Relaxed crystal structures

BiInS (C2/m), relaxed in vdW-DF-cx:
{"group": "C2/m", "cell": {"a": 12.564, "b": 4.099, "c": 7.544, "beta": 118.8}, "sites": [["Bi", "4i", 0.1495, 0, 0.4462], ["In", "4i", 0.1608, 0, 0.075], ["S", "4i", 0.3895, 0, 0.1597]]}

ScInS3 (Cmc21), relaxed in vdW-DF-cx:
{"group": "Cmc2_1", "cell": {"a": 3.847, "b": 18.891, "c": 6.312}, "sites": [["Sc", "4a", 0, 0.1692, 0], ["In", "4a", 0, 0.3877, 0.0612], ["S", "4a", 0, 0.0597, 0.748], ["S", "4a", 0, 0.2717, 0.2721], ["S", "4a", 0, 0.3948, 0.6795]]}

ScInS3 (R3m), relaxed in vdW-DF-cx:
{"group": "R3m", "cell": {"a": 3.816, "c": 27.208}, "sites": [["Sc", "3a", 0, 0, 0.7108], ["In", "3a", 0, 0, 0.5212], ["S", "3a", 0, 0, -0.0006], ["S", "3a", 0, 0, 0.4324], ["S", "3a", 0, 0, 0.2302]]}

InGeTe3 (P-31m), relaxed in vdW-DF-cx:
{"group": "P-31m", "cell": {"a": 7.131, "c": 7.04}, "sites": [["In", "2c", "1/3", "2/3", 0], ["Ge", "2e", 0, 0, 0.1717], ["Te", "6k", 0.3493, 0, 0.2737]]}

InGeSe (R-3m), relaxed in vdW-DF-cx:
{"group": "R-3m", "cell": {"a": 4.024, "c": 34.982}, "sites": [["In", "6c", 0, 0, 0.2536], ["Ge", "6c", 0, 0, 0.1785], ["Se", "6c", 0, 0, 0.3765]]}

InGeTe (R-3m), relaxed in vdW-DF-cx:
{"group": "R-3m", "cell": {"a": 4.19, "c": 36.455}, "sites": [["In", "6c", 0, 0, 0.2493], ["Ge", "6c", 0, 0, 0.1772], ["Te", "6c", 0, 0, 0.3772]]}

InSiSe3 (P-31m), relaxed in vdW-DF-cx:
{"group": "P-31m", "cell": {"a": 6.519, "c": 6.688}, "sites": [["In", "2c", "1/3", "2/3", 0], ["Si", "2e", 0, 0, 0.1711], ["Se", "6k", 0.3381, 0, 0.268]]}

InSiSe3 (R-3), relaxed in vdW-DF-cx:
{"group": "R-3", "cell": {"a": 6.519, "c": 20.052}, "sites": [["In", "6c", 0, 0, 0.3332], ["Si", "6c", 0, 0, 0.0572], ["Se", "18f", 0.3386, 0.0001, 0.0892]]}

InGeTe3 (R-3), relaxed in vdW-DF-cx:
{"group": "R-3", "cell": {"a": 7.131, "c": 21.075}, "sites": [["In", "6c", 0, 0, 0.3338], ["Ge", "6c", 0, 0, 0.0575], ["Te", "18f", 0.3512, 0.002, 0.0912]]}
